Relaxed surfaces of NbGeSb (P4/nmm)

Miller indices refer to the conventional cell with roughly a = 3.7 Å, c = 8.2 Å. A slab's termination, or an adsorbate's site, needn't be the most stable one. Unless it was free, the lattice is the bulk crystal's, which may come from another functional.

A (001) slab (4 Ge, 4 Nb and 4 Sb atoms), relaxed in r2SCAN:
12
Lattice="3.7312 0 0 0 3.7312 0 0 0 29.399" pbc="T T F"
Sb 2.798 2.798 7.351
Nb 0.933 0.933 8.576
Ge 2.798 0.933 10.575
Ge 0.933 2.798 10.575
Nb 2.798 2.798 12.604
Sb 0.933 0.933 13.773
Sb 2.798 2.798 15.626
Nb 0.933 0.933 16.795
Ge 2.798 0.933 18.824
Ge 0.933 2.798 18.824
Nb 2.798 2.798 20.823
Sb 0.933 0.933 22.048

A (101) slab (10 Ge, 10 Nb and 10 Sb atoms), relaxed in r2SCAN:
30
Lattice="3.7312 0 0 0 9.0483 0 0 0 30.8466" pbc="T T F"
Sb 2.798 1.815 7.404
Ge 2.798 7.04 7.733
Nb 0.933 8.957 8.669
Nb 2.798 4.484 8.76
Ge 0.933 6.346 9.405
Sb 0.933 2.64 9.814
Sb 2.798 0.19 10.79
Ge 2.798 5.58 11.171
Nb 0.933 7.416 12.035
Nb 2.798 2.961 12.054
Ge 0.933 4.805 12.859
Sb 0.933 1.131 13.254
Sb 2.798 7.729 14.194
Ge 2.798 4.045 14.571
Nb 2.798 1.438 15.442
Nb 0.933 5.889 15.404
Ge 0.933 3.281 16.276
Sb 0.933 8.646 16.653
Sb 2.798 6.195 17.592
Ge 2.798 2.521 17.987
Nb 0.933 4.365 18.792
Nb 2.798 8.959 18.812
Ge 0.933 1.746 19.675
Sb 0.933 7.136 20.057
Sb 2.798 4.686 21.033
Ge 2.798 0.98 21.441
Nb 0.933 2.842 22.087
Nb 2.798 7.418 22.178
Ge 0.933 0.286 23.114
Sb 0.933 5.511 23.442

A (111) slab (10 Ge, 10 Nb and 10 Sb atoms), relaxed in r2SCAN:
30
Lattice="5.2768 0 0 2.6384 8.6551 0 0 0 26.1104" pbc="T T F"
Nb 5.277 1.407 7.641
Sb 2.638 2.421 7.57
Ge 3.968 7.801 7.95
Ge 6.585 7.801 7.95
Sb 5.277 4.451 8.239
Nb 2.638 5.449 8.732
Nb 2.638 0.694 9.954
Sb 5.277 1.839 10.305
Ge 3.948 7.033 10.501
Ge 6.605 7.033 10.501
Sb 2.638 3.552 10.798
Nb 5.277 4.695 11.174
Nb 2.638 8.558 12.444
Sb 2.638 1.026 12.763
Ge 3.961 6.242 13.055
Ge 6.593 6.242 13.055
Sb 5.277 2.803 13.347
Nb 2.638 3.926 13.666
Nb 5.277 7.79 14.937
Sb 5.277 0.278 15.312
Ge 3.948 5.451 15.609
Ge 6.605 5.451 15.609
Sb 2.638 1.991 15.805
Nb 5.277 3.136 16.156
Nb 2.638 7.035 17.378
Sb 5.277 8.033 17.871
Ge 3.968 4.683 18.16
Ge 6.585 4.683 18.16
Sb 5.277 1.408 18.54
Nb 2.638 2.423 18.47

A (112) slab (10 Ge, 10 Nb and 10 Sb atoms), relaxed in r2SCAN:
30
Lattice="5.2768 0 0 0 9.7875 0 0 0 24.8837" pbc="T T F"
Sb 0 3.655 7.415
Ge 1.317 6.9 7.973
Ge 3.96 6.9 7.973
Sb 0 0.476 8.243
Nb 2.638 4.5 8.162
Nb 2.638 9.168 8.174
Sb 2.638 2.031 9.486
Nb 0 3.077 10.221
Ge 1.325 5.536 10.249
Ge 3.952 5.536 10.249
Nb 0 7.908 10.258
Sb 2.638 8.891 10.875
Sb 0 0.675 11.75
Nb 2.638 1.692 12.401
Ge 1.315 4.098 12.442
Ge 3.962 4.098 12.442
Nb 2.638 6.503 12.482
Sb 0 7.521 13.134
Sb 2.638 9.092 14.009
Nb 0 0.288 14.626
Ge 1.325 2.66 14.635
Ge 3.952 2.66 14.635
Nb 0 5.118 14.663
Sb 2.638 6.164 15.398
Sb 0 7.72 16.641
Nb 2.638 3.696 16.722
Nb 2.638 8.815 16.709
Ge 1.317 1.296 16.911
Ge 3.96 1.296 16.911
Sb 0 4.54 17.469

A (223) slab (18 Ge, 18 Nb and 18 Sb atoms), relaxed in r2SCAN:
54
Lattice="5.2768 0 0 2.6384 18.288 0 0 0 24.9207" pbc="T T F"
Sb 5.277 13.845 7.516
Nb 5.277 1.114 7.636
Sb 2.638 2.136 7.732
Ge 3.96 17.127 7.708
Ge 6.593 17.127 7.708
Nb 2.638 14.765 8.165
Sb 5.277 4.043 8.631
Sb 5.277 10.733 8.698
Ge 1.314 7.372 8.804
Ge 3.963 7.372 8.804
Nb 2.638 9.648 8.773
Nb 2.638 4.943 9.274
Sb 2.638 12.454 9.759
Nb 2.638 0.091 9.885
Ge 3.948 16.029 10.12
Ge 6.606 16.029 10.12
Sb 5.277 1.173 10.337
Nb 5.277 13.587 10.361
Nb 5.277 8.656 10.965
Sb 2.638 2.805 11.083
Ge 1.326 6.287 11.249
Ge 3.951 6.287 11.249
Sb 2.638 9.711 11.481
Nb 5.277 3.893 11.562
Sb 5.277 11.379 12.155
Nb 2.638 17.259 12.229
Ge 3.964 14.862 12.46
Ge 6.59 14.862 12.46
Nb 2.638 12.465 12.692
Sb 2.638 0.057 12.766
Sb 5.277 1.726 13.44
Nb 2.638 7.543 13.359
Ge 1.313 5.15 13.671
Ge 3.964 5.15 13.671
Sb 5.277 8.632 13.838
Nb 2.638 2.78 13.956
Sb 2.638 10.264 14.584
Nb 5.277 16.138 14.56
Ge 3.948 13.695 14.801
Ge 6.606 13.695 14.801
Nb 5.277 11.346 15.036
Sb 2.638 17.27 15.162
Nb 5.277 6.494 15.647
Nb 5.277 1.788 16.147
Ge 1.324 4.064 16.117
Ge 3.953 4.064 16.117
Sb 2.638 0.703 16.223
Sb 2.638 7.394 16.29
Nb 2.638 14.96 16.756
Sb 5.277 9.301 17.189
Ge 3.96 12.598 17.213
Ge 6.593 12.598 17.213
Nb 2.638 10.323 17.284
Sb 5.277 15.88 17.405

A (105) slab (14 Ge, 14 Nb and 14 Sb atoms), relaxed in r2SCAN:
42
Lattice="3.7312 0 0 0 20.3962 0 0 0 27.3978" pbc="T T F"
Sb 0.933 1.07 7.52
Nb 2.798 3.084 7.979
Ge 2.798 5.664 8.742
Sb 0.933 18.105 8.945
Nb 2.798 20.247 9.384
Ge 0.933 4.1 9.633
Sb 0.933 14.813 10.328
Ge 2.798 2.37 10.476
Nb 0.933 6.592 10.637
Sb 2.798 8.832 10.692
Nb 2.798 16.961 10.822
Ge 0.933 0.696 11.23
Sb 0.933 11.412 11.686
Ge 2.798 19.424 11.99
Nb 2.798 13.586 12.168
Nb 0.933 3.228 12.282
Sb 2.798 5.436 12.448
Ge 0.933 17.738 12.684
Sb 0.933 7.965 13.218
Ge 2.798 16.043 13.385
Nb 2.798 10.151 13.539
Nb 0.933 20.24 13.858
Ge 0.933 14.348 14.013
Sb 2.798 2.029 14.18
Ge 2.798 12.653 14.714
Sb 0.933 4.559 14.95
Nb 2.798 6.767 15.116
Nb 0.933 16.805 15.23
Ge 0.933 10.967 15.408
Sb 2.798 18.978 15.712
Ge 2.798 9.299 16.168
Nb 0.933 13.43 16.576
Sb 0.933 1.163 16.706
Nb 2.798 3.402 16.761
Ge 0.933 7.625 16.922
Sb 2.798 15.578 17.07
Ge 2.798 5.894 17.764
Nb 0.933 10.143 18.014
Sb 2.798 12.286 18.453
Ge 0.933 4.33 18.655
Nb 0.933 6.91 19.419
Sb 2.798 8.925 19.877

A (313) slab (20 Ge, 20 Nb and 20 Sb atoms), relaxed in r2SCAN:
60
Lattice="9.0483 0 0 -1.5386 11.6985 0 0 0 26.3587" pbc="T T F"
Sb 0.277 10.218 7.425
Ge 5.509 10.223 7.832
Nb 8.901 0.41 8.244
Sb 0.276 6.644 8.491
Ge 6.332 0.837 8.748
Nb 2.942 10.487 8.715
Ge 5.49 6.7 8.816
Sb 2.732 0.95 9.176
Nb 7.424 8.724 9.207
Sb 0.092 3.021 9.366
Ge 5.559 3.145 9.78
Nb 2.943 7.004 9.782
Ge 4.821 8.936 9.938
Nb 7.377 5.173 10.202
Sb 1.093 9.069 10.289
Sb -1.302 11.118 10.735
Nb 2.927 3.329 10.765
Ge 4.775 5.372 10.937
Ge 4.076 11.256 11.008
Nb 7.422 1.563 11.299
Sb 1.105 5.492 11.285
Sb 7.717 7.561 11.755
Nb 1.432 11.49 11.86
Ge 4.818 1.837 12.051
Ge 4.055 7.674 12.118
Sb 1.111 1.927 12.431
Nb 5.895 9.698 12.41
Sb 7.701 4.003 12.766
Nb 1.444 7.918 12.926
Ge 4.031 4.095 13.159
Ge 3.295 9.96 13.2
Nb 5.882 6.137 13.432
Sb -0.375 10.051 13.592
Sb 7.754 0.429 13.927
Nb 1.431 4.356 13.949
Ge 3.271 6.381 14.24
Ge 4.047 0.52 14.307
Nb 5.894 2.564 14.498
Sb -0.391 6.494 14.603
Nb 1.442 0.793 15.06
Sb 6.222 8.562 15.074
Ge 3.25 2.798 15.351
Ge 2.551 8.682 15.422
Sb 8.628 2.937 15.624
Nb 4.399 10.725 15.593
Sb 6.233 4.986 16.07
Nb -0.051 8.881 16.157
Ge 2.505 5.118 16.42
Nb 4.384 7.05 16.577
Ge 1.767 10.909 16.579
Sb 7.235 11.034 16.993
Sb 6.132 1.406 17.183
Nb -0.097 5.33 17.151
Ge 1.836 7.354 17.543
Ge 2.533 1.519 17.611
Nb 4.385 3.567 17.644
Sb 7.05 7.41 17.868
Nb -0.037 1.946 18.114
Ge 1.818 3.832 18.527
Sb 7.049 3.837 18.934

A (225) slab (20 Ge, 20 Nb and 20 Sb atoms), relaxed in r2SCAN:
60
Lattice="5.2768 0 0 2.6384 21.1146 0 0 0 25.9736" pbc="T T F"
Sb 5.277 3.726 7.386
Nb 2.638 3.979 8.281
Ge 1.298 6.467 8.297
Ge 3.979 6.467 8.297
Sb 5.277 12.978 8.502
Nb 2.638 8.657 8.771
Sb 5.277 9.754 8.995
Sb 2.638 1.423 9.326
Nb 2.638 13.721 9.346
Ge 3.97 16.106 9.434
Ge 6.583 16.106 9.434
Nb 2.638 18.316 9.871
Sb 5.277 19.309 9.977
Nb 5.277 2.456 10.104
Ge 1.33 4.849 10.434
Ge 3.946 4.849 10.434
Sb 2.638 11.134 10.374
Nb 5.277 7.19 10.7
Nb 5.277 12.101 11.232
Sb 2.638 20.919 11.298
Sb 2.638 8.087 11.42
Ge 3.944 14.526 11.544
Ge 6.609 14.526 11.544
Nb 5.277 16.874 11.803
Nb 2.638 0.746 12.1
Ge 1.315 3.152 12.428
Ge 3.962 3.152 12.428
Sb 5.277 9.543 12.475
Sb 2.638 17.797 12.56
Nb 2.638 5.54 12.747
Nb 2.638 10.472 13.227
Sb 5.277 19.33 13.414
Sb 5.277 6.469 13.499
Ge 3.962 12.86 13.545
Ge 6.592 12.86 13.545
Nb 2.638 15.266 13.874
Nb 2.638 20.253 14.171
Ge 1.333 1.486 14.429
Ge 3.944 1.486 14.429
Sb 2.638 7.925 14.554
Nb 5.277 3.911 14.742
Sb 5.277 16.208 14.676
Nb 5.277 8.822 15.274
Ge 3.946 11.163 15.54
Ge 6.607 11.163 15.54
Sb 2.638 4.878 15.6
Nb 5.277 13.556 15.87
Sb 2.638 17.818 15.996
Nb 5.277 18.811 16.103
Ge 3.945 21.021 16.539
Ge 6.609 21.021 16.539
Nb 2.638 2.291 16.628
Sb 2.638 14.589 16.647
Sb 5.277 6.258 16.979
Nb 2.638 7.356 17.203
Sb 5.277 3.034 17.471
Ge 1.298 9.546 17.676
Ge 3.979 9.546 17.676
Nb 2.638 12.034 17.693
Sb 5.277 12.286 18.588

A (302) slab (18 Ge, 18 Nb and 18 Sb atoms), relaxed in r2SCAN:
54
Lattice="3.7312 0 0 0 25.831 0 0 0 26.6313" pbc="T T F"
Sb 2.798 2.264 7.463
Ge 2.798 24.368 8.274
Nb 2.798 5.045 8.505
Sb 2.798 19.208 8.574
Ge 0.933 6.932 8.803
Nb 0.933 0.546 8.947
Ge 2.798 15.454 9.375
Nb 2.798 21.991 9.61
Sb 0.933 3.382 9.739
Sb 2.798 10.236 9.704
Ge 0.933 23.911 10.033
Nb 0.933 17.469 10.062
Ge 2.798 6.56 10.611
Nb 2.798 13.067 10.721
Sb 0.933 20.299 10.881
Sb 2.798 1.125 11.032
Ge 0.933 14.99 11.128
Nb 0.933 8.515 11.178
Nb 2.798 4.05 11.878
Ge 2.798 23.396 11.886
Sb 0.933 11.362 11.975
Sb 2.798 18.026 12.144
Ge 0.933 5.997 12.407
Nb 0.933 25.321 12.485
Ge 2.798 14.468 12.987
Nb 2.798 20.916 13.037
Sb 0.933 2.392 13.341
Sb 2.798 9.079 13.29
Nb 0.933 16.387 13.594
Ge 0.933 22.835 13.644
Nb 2.798 11.982 14.146
Ge 2.798 5.475 14.224
Sb 0.933 19.277 14.488
Sb 2.798 0.109 14.656
Ge 0.933 13.906 14.746
Nb 0.933 7.422 14.754
Nb 2.798 2.957 15.453
Ge 2.798 22.313 15.504
Sb 0.933 10.347 15.599
Sb 2.798 17.003 15.75
Nb 0.933 24.236 15.91
Ge 0.933 4.912 16.02
Ge 2.798 13.391 16.599
Nb 2.798 19.833 16.569
Sb 0.933 1.236 16.927
Sb 2.798 8.09 16.892
Nb 0.933 15.312 17.021
Ge 0.933 21.849 17.256
Nb 2.798 10.925 17.684
Ge 2.798 4.54 17.828
Nb 0.933 6.427 18.127
Sb 0.933 18.094 18.057
Ge 0.933 12.934 18.357
Sb 0.933 9.207 19.168

A (304) slab (20 Ge, 20 Nb and 20 Sb atoms), relaxed in r2SCAN:
60
Lattice="3.7312 0 0 0 28.8844 0 0 0 25.9609" pbc="T T F"
Sb 2.798 3.322 7.511
Ge 2.798 28.398 7.453
Nb 2.798 25.832 8.2
Ge 2.798 8.407 8.418
Sb 2.798 12.242 8.495
Nb 0.933 1.323 8.556
Sb 0.933 23.831 8.834
Ge 0.933 27.557 9.046
Nb 2.798 5.785 9.164
Ge 2.798 17.353 9.405
Sb 2.798 21.077 9.399
Nb 0.933 10.213 9.543
Sb 0.933 3.848 10.022
Ge 0.933 7.554 10.02
Nb 2.798 14.716 10.139
Nb 0.933 19.148 10.548
Sb 2.798 1.309 10.722
Ge 2.798 26.536 10.686
Sb 0.933 12.774 10.989
Ge 0.933 16.492 11
Nb 2.798 23.775 11.081
Ge 2.798 6.596 11.704
Sb 2.798 10.257 11.698
Nb 0.933 28.237 11.761
Sb 0.933 21.753 11.95
Ge 0.933 25.516 12.204
Nb 2.798 3.904 12.253
Nb 0.933 8.322 12.731
Ge 2.798 15.537 12.679
Sb 2.798 19.217 12.686
Nb 2.798 12.851 13.23
Sb 0.933 1.956 13.275
Ge 0.933 5.635 13.282
Nb 0.933 17.268 13.708
Ge 2.798 24.541 13.757
Sb 2.798 28.304 14.011
Nb 2.798 21.819 14.2
Sb 0.933 10.915 14.263
Ge 0.933 14.577 14.257
Nb 0.933 26.282 14.88
Ge 2.798 4.68 14.961
Sb 2.798 8.398 14.972
Sb 0.933 19.863 15.239
Ge 0.933 23.521 15.274
Nb 2.798 2.024 15.413
Nb 0.933 6.457 15.822
Ge 2.798 13.618 15.941
Sb 2.798 17.325 15.939
Nb 2.798 10.96 16.418
Sb 0.933 0.096 16.562
Ge 0.933 3.819 16.556
Nb 0.933 15.387 16.797
Ge 2.798 22.5 16.915
Sb 2.798 26.226 17.127
Nb 2.798 19.85 17.405
Sb 0.933 8.93 17.466
Ge 0.933 12.765 17.543
Nb 0.933 24.224 17.761
Sb 0.933 17.85 18.45
Ge 0.933 21.658 18.508

A (104) slab (12 Ge, 12 Nb and 12 Sb atoms), relaxed in r2SCAN:
36
Lattice="3.7312 0 0 0 17.0501 0 0 0 26.6749" pbc="T T F"
Sb 0.933 1.577 7.474
Nb 2.798 3.616 7.778
Ge 2.798 6.253 8.349
Sb 0.933 15.399 9.168
Ge 0.933 4.759 9.35
Nb 2.798 0.519 9.433
Sb 2.798 9.554 10.04
Nb 0.933 7.319 10.161
Ge 2.798 3.108 10.33
Sb 0.933 12.188 10.84
Nb 2.798 14.389 11.132
Ge 0.933 1.498 11.205
Nb 0.933 4.104 12.061
Sb 2.798 6.316 12.058
Ge 2.798 16.942 12.094
Sb 0.933 8.896 12.628
Nb 2.798 11.096 12.785
Ge 0.933 15.314 12.907
Ge 2.798 13.693 13.768
Nb 0.933 0.86 13.89
Sb 2.798 3.06 14.047
Sb 0.933 5.64 14.617
Nb 2.798 7.852 14.614
Ge 0.933 12.064 14.581
Ge 2.798 10.458 15.47
Nb 0.933 14.617 15.543
Sb 2.798 16.818 15.835
Ge 0.933 8.848 16.345
Nb 2.798 4.637 16.514
Sb 0.933 2.402 16.635
Nb 0.933 11.437 17.242
Ge 2.798 7.197 17.325
Sb 2.798 13.607 17.507
Ge 0.933 5.703 18.326
Nb 0.933 8.34 18.897
Sb 2.798 10.379 19.201

A (110) slab (20 Ge, 20 Nb and 20 Sb atoms), relaxed in r2SCAN:
60
Lattice="8.2432 0 0 0 10.5535 0 0 0 27.9719" pbc="T T F"
Ge 8.144 4.011 7.544
Ge 8.149 1.267 7.557
Sb 5.226 2.637 8.541
Sb 3.061 5.3 8.558
Sb 5.158 7.913 8.587
Sb 3.066 10.531 8.554
Nb 1.922 2.637 8.785
Nb 6.203 0.002 8.877
Nb 6.199 5.271 8.879
Nb 2.098 7.917 8.953
Ge 8.235 6.604 9.886
Ge 8.235 9.228 9.903
Ge 8.228 1.311 10.1
Ge 8.23 3.965 10.084
Sb 3.22 2.638 11.288
Nb 6.193 2.638 11.375
Nb 2.037 5.28 11.367
Sb 5.008 5.28 11.372
Sb 3.241 7.915 11.398
Nb 6.204 7.916 11.372
Nb 2.033 10.549 11.362
Sb 5.004 10.55 11.365
Ge 8.242 6.602 12.596
Ge -0.001 9.231 12.628
Ge 8.241 1.312 12.703
Ge 8.239 3.965 12.672
Sb 3.179 0 13.975
Nb 6.224 0.002 13.98
Nb 2.025 2.641 13.967
Sb 5.042 2.638 13.985
Sb 3.201 5.277 13.987
Nb 6.218 5.274 14.005
Nb 2.02 7.913 13.992
Sb 5.064 7.915 13.997
Ge 0.004 3.95 15.3
Ge 0.002 6.603 15.269
Ge 0.001 9.238 15.344
Ge 0.002 1.314 15.376
Nb 2.039 -0.001 16.6
Sb 5.002 0 16.574
Sb 3.235 2.635 16.6
Nb 6.207 2.635 16.605
Nb 2.051 5.277 16.597
Sb 3.24 7.919 16.607
Nb 6.21 7.919 16.61
Sb 5.024 5.277 16.684
Ge 0.013 3.95 17.888
Ge 0.015 6.604 17.872
Ge 0.008 1.312 18.086
Ge 0.008 9.241 18.068
Nb 6.145 10.552 19.019
Nb 2.044 2.644 19.093
Nb 2.04 7.913 19.095
Nb 6.321 5.278 19.187
Sb 3.085 0.002 19.385
Sb 5.182 2.615 19.414
Sb 3.017 5.278 19.431
Sb 5.177 7.938 19.418
Ge 0.099 3.904 20.428
Ge 0.094 6.648 20.415
